Relaxed surfaces of LaNiO3 (R-3c)

Miller indices refer to the conventional cell with roughly a = 5.5 Å, c = 13.1 Å. A slab's termination, or an adsorbate's site, needn't be the most stable one. Unless it was free, the lattice is the bulk crystal's, which may come from another functional.

A (01-12) slab (6 La, 6 Ni and 18 O atoms, net moment 6.7 μB), relaxed in r2SCAN with the first 16 atoms held:
30
Lattice="5.3816 0 0 0 5.4613 0 0 0 25.425" pbc="T T F"
Ni 0.12 0.011 6.804
O 4.124 1.331 6.814
O 1.433 1.4 6.814
Ni 2.811 2.72 6.804
O 1.478 4.109 7.009
O 4.169 4.083 7.009
La 2.804 0.01 8.523
La 0.113 2.72 8.523
O 0.153 0.247 8.763
O 2.843 2.484 8.763
O 1.359 3.951 10.403
O 4.05 4.241 10.403
Ni 0.161 0 10.606
Ni 2.851 2.731 10.606
O 1.653 1.221 10.809
O 4.344 1.51 10.809
La 0.214 2.751 12.404
La 2.905 5.441 12.404
O 2.878 3.001 12.502
O 0.187 5.19 12.502
O 4.069 1.173 14.336
O 1.378 1.558 14.336
Ni 2.922 2.736 14.486
Ni 0.231 5.456 14.486
O 4.452 3.905 14.68
O 1.761 4.287 14.68
La 3.04 0.085 16.175
La 0.35 2.645 16.175
O 0.166 0.248 16.567
O 2.857 2.483 16.567

A (01-12) slab with H2O added as an adsorbate (2 H, 12 La, 12 Ni and 37 O atoms, net moment 13.4 μB), relaxed in r2SCAN with the first 32 atoms held:
63
Lattice="5.3816 5.4613 0 -5.3816 5.4613 0 0 0 25.425" pbc="T T F"
O -1.258 1.331 6.814
Ni -2.57 2.72 6.804
Ni -5.261 5.472 6.804
Ni 0.12 5.472 6.804
O -1.258 6.792 6.814
O -3.949 6.861 6.814
O 1.433 6.861 6.814
Ni -2.57 8.181 6.804
O -3.903 4.109 7.009
O -1.212 4.083 7.009
O 1.478 4.109 7.009
O -1.212 9.544 7.009
La 0.113 2.72 8.523
La -2.578 5.472 8.523
La 2.804 5.472 8.523
La 0.113 8.181 8.523
O 0.153 0.247 8.763
O 0.153 5.708 8.763
O -2.538 7.945 8.763
O 2.843 7.945 8.763
O 1.359 3.951 10.403
O -1.332 4.241 10.403
O 4.05 4.241 10.403
O 1.359 9.413 10.403
Ni -2.53 2.731 10.606
Ni -5.221 5.461 10.606
Ni 0.161 5.461 10.606
Ni -2.53 8.192 10.606
O -1.038 1.51 10.809
O -3.729 6.682 10.809
O 1.653 6.682 10.809
O -1.038 6.971 10.809
La 0.218 2.765 12.409
La 2.903 5.417 12.38
La -2.47 5.458 12.42
La 0.215 8.182 12.417
O -2.539 3.024 12.534
O 2.883 2.98 12.511
O 0.194 5.219 12.49
O 0.21 10.599 12.485
O 4.081 6.58 14.263
O -1.31 6.661 14.314
O 1.311 1.554 14.385
Ni -5.166 5.468 14.427
O 1.397 7.048 14.382
Ni -2.454 2.749 14.455
Ni 0.215 5.494 14.46
Ni -2.456 8.202 14.502
O -0.966 3.939 14.591
O 1.726 4.282 14.594
O -3.678 4.359 14.8
O -0.909 9.434 14.786
La 2.932 5.556 16.128
La 0.302 2.802 16.162
La -2.314 5.586 16.26
La 0.425 8.196 16.269
O -2.375 2.466 16.383
O 0.208 5.648 16.56
O -2.557 7.978 16.556
O -0.111 0.508 16.889
H -4.979 5.445 17.547
O -3.881 4.313 17.95
H -3.489 3.93 18.738

A (01-12) slab with H2O added as an adsorbate (2 H, 12 La, 12 Ni and 37 O atoms, net moment 13.5 μB), relaxed in r2SCAN with the first 32 atoms held:
63
Lattice="5.3816 5.4613 0 -5.3816 5.4613 0 0 0 25.425" pbc="T T F"
O -1.258 1.331 6.814
Ni -2.57 2.72 6.804
Ni -5.261 5.472 6.804
Ni 0.12 5.472 6.804
O -1.258 6.792 6.814
O -3.949 6.861 6.814
O 1.433 6.861 6.814
Ni -2.57 8.181 6.804
O -3.903 4.109 7.009
O -1.212 4.083 7.009
O 1.478 4.109 7.009
O -1.212 9.544 7.009
La 0.113 2.72 8.523
La -2.578 5.472 8.523
La 2.804 5.472 8.523
La 0.113 8.181 8.523
O 0.153 0.247 8.763
O 0.153 5.708 8.763
O -2.538 7.945 8.763
O 2.843 7.945 8.763
O 1.359 3.951 10.403
O -1.332 4.241 10.403
O 4.05 4.241 10.403
O 1.359 9.413 10.403
Ni -2.53 2.731 10.606
Ni -5.221 5.461 10.606
Ni 0.161 5.461 10.606
Ni -2.53 8.192 10.606
O -1.038 1.51 10.809
O -3.729 6.682 10.809
O 1.653 6.682 10.809
O -1.038 6.971 10.809
La 0.221 2.745 12.409
La -2.469 5.44 12.402
La 2.907 5.439 12.399
La 0.217 8.209 12.407
O -2.526 3.004 12.503
O 2.849 3.003 12.501
O 0.204 5.187 12.498
O 0.206 10.653 12.501
O -1.302 6.653 14.321
O 4.098 6.671 14.293
O 1.399 1.543 14.38
O 1.38 7.004 14.36
Ni -2.473 2.74 14.471
Ni -5.156 5.454 14.469
Ni 0.225 5.459 14.485
Ni -2.469 8.203 14.49
O -0.965 3.946 14.649
O -0.954 9.382 14.634
O -3.653 4.265 14.686
O 1.727 4.264 14.736
La 0.212 2.617 16.163
La -2.369 5.559 16.163
La 3.047 5.56 16.172
La 0.296 8.133 16.166
O 0.137 0.208 16.531
O -2.443 2.499 16.523
O 0.113 5.735 16.592
O -2.387 7.949 16.587
H 2.178 3.467 17.519
H 0.967 4.746 17.517
O 1.539 4.079 18.044

A (01-12) slab with NH3 added as an adsorbate (3 H, 12 La, 1 N, 12 Ni and 36 O atoms, net moment 12.6 μB), relaxed in r2SCAN with the first 28 atoms held:
64
Lattice="5.3816 5.4613 0 -5.3816 5.4613 0 0 0 25.425" pbc="T T F"
O 0.168 0.257 6.279
O 0.168 5.719 6.279
O -2.523 7.935 6.279
O 2.858 7.935 6.279
La 0.377 2.64 6.671
La -2.313 5.552 6.671
La 3.068 5.552 6.671
La 0.377 8.101 6.671
O -0.899 3.889 8.185
O -3.59 4.303 8.185
O 1.792 4.303 8.185
O -0.899 9.35 8.185
Ni -2.446 2.742 8.384
Ni -5.137 5.45 8.384
Ni 0.244 5.45 8.384
Ni -2.446 8.203 8.384
O 1.389 1.56 8.531
O -1.302 6.632 8.531
O 4.079 6.632 8.531
O 1.389 7.021 8.531
La 0.201 2.731 10.403
O -2.49 3.02 10.403
O 2.892 3.02 10.403
O 0.201 5.172 10.403
La -2.49 5.461 10.403
La 2.892 5.461 10.403
La 0.201 8.192 10.403
O 0.201 10.633 10.403
O -1.044 1.505 12.026
O -3.734 6.688 12.037
O 1.647 6.686 12.026
O -1.046 6.969 12.027
Ni -2.531 2.752 12.278
Ni -5.22 5.44 12.277
Ni 0.16 5.443 12.278
Ni -2.527 8.212 12.286
O 1.299 3.891 12.431
O -1.396 4.305 12.431
O 3.985 4.306 12.416
O 1.292 9.348 12.434
O 0.136 0.235 14.116
O 0.162 5.713 14.115
O 2.849 7.944 14.12
O -2.502 7.953 14.165
La 2.813 5.486 14.347
La 0.107 2.712 14.351
La -2.582 5.474 14.381
La 0.123 8.172 14.37
O 1.495 4.124 15.828
O -3.893 4.12 15.891
O -1.195 4.061 15.872
O -1.203 9.526 15.85
O 1.38 1.449 16.044
Ni -2.566 2.712 16.064
Ni -5.266 5.475 16.064
Ni 0.132 5.477 16.052
O -1.315 6.726 16.123
O 4.073 6.745 16.148
O 1.387 6.904 16.134
Ni -2.565 8.195 16.061
N 2.791 2.848 17.95
H 1.889 2.497 18.25
H 2.93 3.814 18.222
H -1.834 7.713 18.266
